Relaxed point defects in GeN4Ca4 (P-43n)

Each is one defect in a periodic cell, named by the atoms that it adds and removes. Nearby atoms may have rearranged, and its site needn't be the most stable one. Unless it was free, the lattice is the bulk crystal's, which may come from another functional.

One N vacancy (Ca32Ge8N31, charge +3), relaxed in r2SCAN:
71
Lattice="10.1599 0 0 0 10.1599 0 0 0 10.1599" pbc="T T T"
Ge 5.04 2.557 0.002
Ca 1.494 3.751 0.758
Ca 8.763 6.631 0.852
N 3.885 3.581 1.087
N 6.295 6.605 1.074
N 6.094 1.45 1.187
N 4.015 8.618 1.196
N 9.171 9.17 1.219
N 1.185 6.094 1.447
Ca 3.749 0.761 1.498
N 9.028 3.918 1.511
Ca 6.646 9.26 1.481
Ca 8.437 1.579 1.614
Ca 6.499 4.245 1.574
Ca 3.728 5.933 1.613
Ca 1.613 8.439 1.578
Ge 0.002 5.039 2.556
Ca 3.481 3.485 3.48
N 9.091 6.254 3.531
Ca 6.682 6.654 3.495
N 1.089 3.891 3.587
Ca 9.34 8.729 3.575
Ca 5.93 1.615 3.729
Ca 4.241 8.543 3.672
Ca 0.76 1.501 3.751
N 3.578 1.093 3.888
N 1.513 9.024 3.92
N 6.586 9.065 3.918
N 8.619 1.197 4.013
N 6.177 4.012 3.961
N 3.964 6.177 4.008
Ca 8.541 3.676 4.241
Ca 1.577 6.498 4.244
Ge 2.556 0 5.04
Ge 5.078 5.078 5.075
Ge 7.611 10.148 5.092
Ca 1.62 3.732 5.937
Ca 8.572 6.456 5.874
N 1.45 1.184 6.096
N 8.678 8.973 6.144
N 4.015 3.963 6.177
N 6.174 6.176 6.173
N 6.604 1.076 6.292
N 3.533 9.09 6.254
Ca 5.872 8.577 6.45
Ca 4.242 1.575 6.497
Ca 9.26 1.489 6.644
N 9.059 3.926 6.588
N 1.078 6.294 6.605
Ca 0.852 8.765 6.63
Ca 6.652 3.497 6.68
Ca 3.497 6.681 6.653
Ge 10.147 5.096 7.611
Ca 1.583 1.611 8.439
Ca 8.378 8.388 8.379
Ca 3.673 4.242 8.544
N 1.193 4.01 8.617
Ca 6.459 5.872 8.572
N 8.978 6.154 8.678
Ca 3.579 9.339 8.728
Ca 6.629 0.854 8.76
N 3.925 1.514 9.022
N 6.144 8.68 8.971
N 6.256 3.535 9.093
N 3.922 6.587 9.062
N 9.165 1.211 9.16
N 1.225 9.175 9.174
Ca 8.728 3.571 9.335
Ca 1.485 6.651 9.257
Ge 9.978 9.977 9.977
Ge 5.094 7.611 10.146

One N vacancy (Ca32Ge8N31, charge +1), relaxed in r2SCAN:
71
Lattice="10.1599 0 0 0 10.1599 0 0 0 10.1599" pbc="T T T"
Ge 0.105 0.105 0.105
Ca 1.453 3.641 0.762
Ca 8.756 6.646 0.842
N 3.868 3.585 1.072
N 6.265 6.585 1.088
N 9.119 9.083 1.115
N 6.074 1.459 1.186
N 3.996 8.616 1.185
Ca 6.68 9.265 1.436
Ca 3.64 0.764 1.454
N 8.995 3.932 1.508
N 1.183 6.074 1.455
Ca 8.442 1.576 1.589
Ca 6.495 4.241 1.556
Ca 3.696 5.929 1.587
Ca 1.587 8.441 1.573
Ge 10.153 5.033 2.547
Ca 3.47 3.473 3.469
Ca 6.691 6.646 3.5
Ca 9.321 8.736 3.504
Ca 0.764 1.459 3.641
N 1.072 3.874 3.589
N 9.092 6.244 3.558
Ca 5.927 1.59 3.699
Ca 4.262 8.548 3.668
N 3.584 1.075 3.87
N 1.511 8.992 3.931
N 6.608 9.048 3.912
N 8.618 1.188 3.995
N 6.166 3.996 3.956
N 3.96 6.167 3.993
Ca 1.559 6.492 4.239
Ca 8.547 3.673 4.262
Ge 2.546 10.153 5.031
Ge 5.069 5.068 5.066
Ge 7.616 10.147 5.09
Ca 1.595 3.703 5.929
Ca 8.577 6.537 5.936
N 1.459 1.185 6.074
N 4 3.958 6.168
N 6.168 6.169 6.165
N 8.663 9.007 6.192
N 3.558 9.092 6.242
N 6.584 1.088 6.265
Ca 4.238 1.557 6.494
Ca 5.935 8.582 6.534
N 9.045 3.915 6.608
N 1.09 6.266 6.585
Ca 3.503 6.689 6.642
Ca 0.843 8.76 6.647
Ca 9.265 1.438 6.679
Ca 6.644 3.501 6.688
Ge 10.146 5.092 7.615
Ca 1.577 1.589 8.442
Ca 3.67 4.264 8.55
N 1.185 3.993 8.616
Ca 6.536 5.935 8.576
Ca 8.648 8.649 8.649
N 9.005 6.195 8.661
Ca 3.507 9.319 8.734
Ca 6.646 0.843 8.756
N 3.935 1.51 8.993
N 3.912 6.61 9.044
N 6.192 8.664 9.003
N 9.084 1.114 9.116
N 6.244 3.561 9.092
N 1.117 9.121 9.083
Ca 8.736 3.503 9.316
Ca 1.436 6.684 9.26
Ge 5.091 7.616 10.145
Ge 5.033 2.548 10.153

One N vacancy (Ca32Ge8N31, charge -1), loosely relaxed in r2SCAN:
71
Lattice="10.1599 0 0 0 10.1599 0 0 0 10.1599" pbc="T T T"
Ge 10.109 -0.001 0.005
Ge 5.128 2.576 0
Ca 8.719 6.71 0.816
Ca 1.374 3.477 0.875
N 3.94 3.675 0.995
N 1.064 1.097 1.082
N 6.288 6.627 1.118
N 4.006 8.67 1.144
N 6.188 1.549 1.2
N 9.036 9.109 1.155
Ca 3.477 0.882 1.267
N 8.974 4.025 1.494
Ca 3.629 5.994 1.452
N 1.16 6.198 1.476
Ca 6.651 9.363 1.455
Ca 6.517 4.271 1.608
Ca 1.569 8.596 1.584
Ca 8.594 1.608 1.669
Ge 10.141 5.13 2.526
Ca 3.47 3.74 3.32
Ca 6.696 6.696 3.519
Ca 9.362 8.766 3.547
Ca 0.972 1.351 3.601
N 1.048 3.946 3.558
N 9.07 6.311 3.57
Ca 4.213 8.474 3.555
Ca 5.786 1.587 3.71
N 3.976 6.119 3.945
N 6.519 9.113 3.898
N 8.675 1.189 4.045
N 6.203 3.983 3.997
N 1.591 8.976 3.989
Ca 8.626 3.65 4.241
Ca 1.574 6.518 4.249
Ge 7.581 0.005 5.078
Ge 5.105 5.081 5.087
Ge 2.812 10.061 5.144
Ca 1.647 3.635 5.874
Ca 8.601 6.531 5.93
N 6.198 6.222 6.129
N 8.676 8.998 6.115
N 1.606 1.158 6.16
N 6.505 1.047 6.259
N 4.051 4.031 6.263
Ca 5.781 8.624 6.473
N 3.387 8.815 6.544
Ca 9.371 1.395 6.61
Ca 4.165 1.628 6.595
Ca 6.666 3.445 6.647
N 9.061 3.846 6.581
N 1.062 6.202 6.569
Ca 0.934 8.745 6.632
Ca 3.465 6.549 6.727
Ge 10.149 5.02 7.593
Ca 6.501 5.907 8.527
Ca 8.587 8.577 8.49
Ca 1.565 1.567 8.568
Ca 3.63 4.224 8.647
N 8.979 6.149 8.621
Ca 6.648 0.823 8.726
N 1.158 3.967 8.67
Ca 3.447 9.251 8.797
N 9.047 1.066 9.018
N 3.982 1.513 9.04
N 6.296 3.556 9.04
N 6.206 8.636 8.955
N 3.929 6.549 9.137
N 1.035 9.033 9.097
Ca 8.72 3.475 9.316
Ca 1.364 6.642 9.279
Ge 5.141 7.634 10.152

One interstitial Ca atom (Ca33Ge8N32, charge +2), relaxed in r2SCAN:
73
Lattice="10.1599 0 0 0 10.1599 0 0 0 10.1599" pbc="T T T"
Ge 5.01 2.576 0.005
Ca 8.714 6.619 0.857
Ca 1.123 3.058 1.011
N 9.049 8.967 0.96
N 3.847 3.577 1.129
N 6.222 6.571 1.108
N 6.094 1.505 1.157
N 4.005 8.597 1.242
N 1.11 0.855 1.259
Ca 6.599 9.256 1.407
Ca 3.553 0.783 1.464
Ca 8.459 1.528 1.539
N 9.019 3.965 1.488
Ca 6.53 4.22 1.531
N 1.228 6.213 1.495
Ca 1.635 8.583 1.699
Ca 3.954 6.093 2.01
Ge 0.071 5.088 2.5
Ca 9.262 8.722 3.419
Ca 3.444 3.379 3.5
N 1.077 3.837 3.513
Ca 6.782 6.622 3.546
Ca 0.734 1.312 3.62
Ca 5.978 1.654 3.636
N 9.148 6.243 3.569
Ca 4.347 8.703 3.764
N 3.646 0.997 3.889
N 8.581 1.176 3.935
N 6.19 4.115 3.881
N 6.66 9.018 3.901
N 1.434 8.97 4.08
Ca 8.638 3.672 4.169
N 3.972 6.341 4.217
Ca 1.531 6.541 4.293
Ge 2.54 0 5.076
Ge 7.62 0.001 5.075
Ge 5.066 5.08 5.075
Ca 1.531 3.619 5.861
N 3.973 3.818 5.933
Ca 8.636 6.49 5.98
N 1.437 1.191 6.073
N 6.66 1.143 6.249
N 8.579 8.987 6.218
N 6.186 6.047 6.273
N 3.644 9.163 6.266
Ca 4.346 1.457 6.39
Ca 5.98 8.51 6.517
Ca 0.733 8.848 6.534
Ca 6.783 3.539 6.603
N 9.146 3.922 6.578
N 1.077 6.325 6.64
Ca 9.263 1.441 6.729
Ca 3.445 6.784 6.652
Ge 0.069 5.076 7.65
Ca 3.962 4.07 8.139
Ca 1.636 1.578 8.452
Ca 6.532 5.939 8.621
Ca 8.461 8.633 8.612
Ca 6.603 0.906 8.745
N 1.225 3.946 8.653
N 9.018 6.195 8.664
Ca 3.553 9.38 8.692
N 4.005 1.566 8.913
N 1.11 9.304 8.895
N 6.224 3.59 9.045
N 3.845 6.583 9.028
N 6.093 8.655 8.994
Ca 1.128 7.1 9.143
N 9.052 1.196 9.191
Ca 8.716 3.544 9.295
Ge 5.009 7.586 10.148
Ge 0.015 0 10.156
Ca 2.536 5.076 10.154

One interstitial Ge atom (Ca32Ge9N32, charge +4), relaxed in r2SCAN:
73
Lattice="10.1599 0 0 0 10.1599 0 0 0 10.1599" pbc="T T T"
Ge 4.948 7.527 0.04
N 3.65 3.791 0.926
Ca 8.683 6.602 0.868
N 9.026 8.937 0.917
Ca 1.113 2.997 0.996
N 6.212 6.567 1.118
N 5.939 1.642 1.225
N 1.109 0.792 1.287
N 1.427 6.012 1.283
N 3.985 8.575 1.259
Ca 6.564 9.236 1.439
Ca 3.553 0.733 1.461
Ca 8.42 1.531 1.529
N 9.029 3.959 1.481
Ca 6.559 4.211 1.515
Ca 1.627 8.554 1.714
Ca 3.966 6.078 2.075
Ge 0.132 5.036 2.444
N 9.3 6.306 3.437
Ca 9.266 8.762 3.397
Ca 3.454 3.36 3.469
N 1.099 3.82 3.493
Ca 6.822 6.613 3.548
Ca 0.739 1.29 3.615
Ca 5.975 1.678 3.679
N 6.212 4.159 3.848
Ca 4.341 8.699 3.788
N 3.639 0.998 3.877
N 8.571 1.183 3.928
N 6.67 9.012 3.893
N 1.441 8.962 4.077
Ca 8.674 3.641 4.154
N 3.974 6.372 4.282
Ca 1.531 6.544 4.343
Ge 2.54 0 5.076
Ge 7.62 0.001 5.076
Ge 5.073 5.08 5.074
Ca 1.532 3.617 5.811
N 3.974 3.789 5.867
Ca 8.675 6.523 6.004
N 1.443 1.2 6.074
N 8.569 8.979 6.227
N 6.67 1.148 6.26
N 6.213 5.999 6.303
N 3.638 9.163 6.275
Ca 4.341 1.461 6.365
Ca 5.974 8.482 6.473
Ca 0.739 8.874 6.536
Ca 6.825 3.547 6.603
N 9.302 3.855 6.714
N 1.097 6.344 6.662
Ca 3.453 6.801 6.68
Ca 9.267 1.401 6.751
Ge 0.133 5.126 7.71
Ca 3.968 4.083 8.074
Ca 1.627 1.608 8.436
Ca 6.56 5.949 8.637
Ca 8.417 8.632 8.625
Ca 6.566 0.922 8.716
N 9.029 6.202 8.671
Ca 3.551 9.428 8.691
N 3.983 1.586 8.894
N 1.428 4.15 8.869
N 5.937 8.52 8.926
N 1.109 9.369 8.866
N 6.214 3.594 9.034
N 9.028 1.226 9.233
N 3.65 6.37 9.223
Ca 1.113 7.163 9.158
Ca 8.684 3.559 9.285
Ge 4.949 2.634 10.111
Ge 0.009 0.002 10.155
Ge 2.541 5.082 10.155

One interstitial Ge atom (Ca32Ge9N32, charge +2), loosely relaxed in r2SCAN:
73
Lattice="10.1599 0 0 0 10.1599 0 0 0 10.1599" pbc="T T T"
Ge 5.01 2.67 -0.001
Ge 0.002 10.109 0.025
Ge 2.747 5.183 0.101
Ge 5.091 7.634 0.116
Ca 1.153 3.107 0.585
Ca 8.708 6.57 0.874
N 9.129 8.876 1.021
N 3.948 3.898 1.102
N 1.131 0.891 1.188
N 6.037 1.66 1.238
N 6.314 6.645 1.193
N 4.078 8.67 1.315
N 9.124 3.988 1.38
Ca 3.562 0.802 1.459
Ca 8.499 1.61 1.524
N 1.585 6.094 1.494
Ca 6.691 9.343 1.494
Ca 6.544 4.27 1.556
Ca 1.682 8.538 1.672
Ca 4.067 6.165 2.15
Ge 0.219 5.014 2.428
N 9.283 6.257 3.421
Ca 9.325 8.735 3.436
Ca 0.762 1.366 3.523
Ca 3.435 3.414 3.476
N 1.098 3.82 3.549
Ca 6.874 6.666 3.576
Ca 5.99 1.711 3.681
Ca 4.359 8.746 3.802
N 3.635 1.019 3.902
N 8.576 1.198 3.89
N 6.18 4.227 3.865
N 6.674 9.043 3.924
Ca 8.667 3.728 4.128
N 1.468 8.927 4.053
N 3.92 6.415 4.339
Ca 1.526 6.501 4.352
Ge 7.659 0.031 5.082
Ge 5.039 5.14 5.095
Ge 2.505 10.145 5.06
Ca 1.537 3.541 5.86
N 3.992 3.8 5.913
N 1.381 1.136 6.02
Ca 8.57 6.479 6.024
N 6.646 1.149 6.24
N 8.576 8.979 6.22
N 6.128 6.114 6.312
N 3.613 9.199 6.328
Ca 4.331 1.437 6.37
N 8.945 4.046 6.405
Ca 5.989 8.547 6.502
Ca 0.717 8.825 6.548
Ca 6.673 3.557 6.572
N 1.124 6.225 6.718
Ca 3.461 6.807 6.727
Ca 9.288 1.59 6.768
Ge 10.134 4.96 7.573
Ca 3.718 3.98 8.146
N 0.827 3.461 8.291
Ca 1.628 1.366 8.367
Ca 6.458 5.923 8.634
Ca 8.45 8.636 8.631
Ca 6.55 0.906 8.729
N 8.98 6.119 8.651
Ca 3.549 9.347 8.775
N 1.079 9.203 8.918
N 3.938 1.589 9.021
N 6.18 3.589 8.991
N 6.038 8.643 8.984
Ca 1.072 6.945 9.123
N 8.895 1.042 9.247
Ca 8.626 3.488 9.243
N 3.86 6.516 9.306

Ca in place of one Ge atom (Ca33Ge7N32, charge -2), relaxed in r2SCAN:
72
Lattice="10.1599 0 0 0 10.1599 0 0 0 10.1599" pbc="T T T"
Ge 10.158 0 -0.001
Ge 5.102 7.61 0.016
Ca 1.424 3.519 0.847
Ca 8.725 6.656 0.84
N 3.918 3.615 1.026
N 1.07 1.113 1.094
N 6.213 1.52 1.132
N 6.276 6.57 1.097
N 9.044 9.057 1.074
N 4.031 8.633 1.204
Ca 3.516 0.851 1.41
Ca 6.651 9.33 1.43
N 8.962 3.981 1.488
N 1.16 6.104 1.462
Ca 8.592 1.588 1.586
Ca 6.512 4.241 1.576
Ca 3.654 5.93 1.559
Ca 1.575 8.529 1.571
Ge 10.137 5.062 2.529
Ca 0.878 1.414 3.512
Ca 3.503 3.507 3.451
Ca 6.643 6.67 3.492
Ca 9.302 8.71 3.488
Ca 5.937 1.592 3.628
N 1.047 3.876 3.555
N 9.025 6.214 3.557
N 3.689 1.254 3.667
Ca 4.197 8.592 3.669
N 1.391 8.744 3.824
N 6.576 9.065 3.91
N 8.659 1.17 3.98
N 6.195 4.006 3.977
N 4.01 6.175 3.966
Ca 8.585 3.652 4.249
Ca 1.561 6.488 4.23
Ca 2.537 0 5.078
Ge 7.619 0.001 5.078
Ge 5.082 5.08 5.08
Ca 1.566 3.669 5.931
Ca 8.586 6.512 5.909
N 6.58 1.096 6.249
N 4.01 3.983 6.192
N 6.195 6.155 6.181
N 8.66 8.991 6.175
N 1.389 1.413 6.334
Ca 4.2 1.562 6.491
Ca 5.937 8.571 6.53
N 3.69 8.91 6.493
N 9.024 3.948 6.6
N 1.049 6.286 6.608
Ca 0.879 8.751 6.647
Ca 9.302 1.453 6.669
Ca 6.644 3.49 6.667
Ca 3.503 6.656 6.708
Ge 10.137 5.097 7.628
Ca 1.577 1.629 8.586
Ca 3.655 4.232 8.598
Ca 6.513 5.921 8.581
Ca 8.594 8.573 8.571
Ca 6.654 0.83 8.73
N 1.161 4.054 8.693
N 8.962 6.179 8.669
Ca 3.516 9.31 8.751
N 4.03 1.527 8.955
N 6.213 8.641 9.026
N 9.045 1.103 9.084
N 6.276 3.592 9.062
N 3.918 6.547 9.131
N 1.069 9.046 9.064
Ca 8.726 3.505 9.318
Ca 1.423 6.641 9.308
Ge 5.101 2.551 10.143

Ge in place of one Ca atom (Ca31Ge9N32, charge +2), loosely relaxed in r2SCAN:
72
Lattice="10.1599 0 0 0 10.1599 0 0 0 10.1599" pbc="T T T"
Ge 5.16 7.563 0.039
Ca 8.74 6.807 0.79
Ca 1.389 3.48 0.877
N 1.077 1.061 1.062
N 3.92 3.553 1.063
N 6.311 6.58 1.098
N 4.131 8.709 1.107
N 6.227 1.496 1.171
N 9.048 9.151 1.182
Ca 3.492 0.876 1.383
N 9.003 4.007 1.473
Ca 6.546 4.229 1.54
N 1.172 6.231 1.493
Ca 6.666 9.349 1.501
Ca 8.646 1.584 1.584
Ca 3.638 5.89 1.621
Ca 1.591 8.649 1.58
Ge 10.146 5.125 2.498
Ca 0.879 1.383 3.479
Ca 3.476 3.473 3.465
N 1.07 3.915 3.543
Ca 6.665 6.625 3.472
Ca 9.302 8.749 3.509
Ca 5.886 1.623 3.635
N 9.064 6.272 3.55
Ca 4.22 8.609 3.66
N 3.552 1.068 3.913
N 6.189 3.982 3.969
N 3.974 6.18 3.981
N 1.475 9.003 4.011
N 6.638 9.031 4.009
N 8.713 1.114 4.131
Ca 8.614 3.658 4.21
Ca 1.546 6.542 4.221
Ge 5.068 5.06 5.062
Ge 2.508 10.149 5.124
Ge 7.563 0.044 5.151
Ca 8.524 6.406 5.845
Ca 1.635 3.639 5.878
N 6.156 6.156 6.146
N 1.503 1.178 6.226
N 3.995 3.967 6.187
N 6.578 1.086 6.315
N 3.555 9.059 6.271
Ca 5.851 8.525 6.415
N 8.534 8.851 6.453
Ca 4.23 1.54 6.554
N 9.03 4.01 6.633
N 1.099 6.308 6.57
Ca 3.472 6.659 6.619
Ca 9.354 1.494 6.665
Ca 6.631 3.461 6.655
Ca 0.801 8.74 6.791
Ge 0.051 5.148 7.555
Ge 8.238 8.221 8.22
Ca 6.415 5.849 8.511
N 8.859 6.45 8.517
Ca 1.583 1.594 8.648
Ca 3.661 4.221 8.611
Ca 6.806 0.789 8.744
N 1.115 4.131 8.713
N 6.471 8.519 8.848
Ca 3.502 9.294 8.753
N 9.148 1.189 9.049
N 4.01 1.472 9.003
N 4.02 6.642 9.018
N 6.274 3.556 9.057
N 1.172 9.041 9.138
Ca 8.751 3.515 9.295
Ca 1.495 6.661 9.347
Ge 5.127 2.506 10.141
Ge 10.088 10.089 10.083
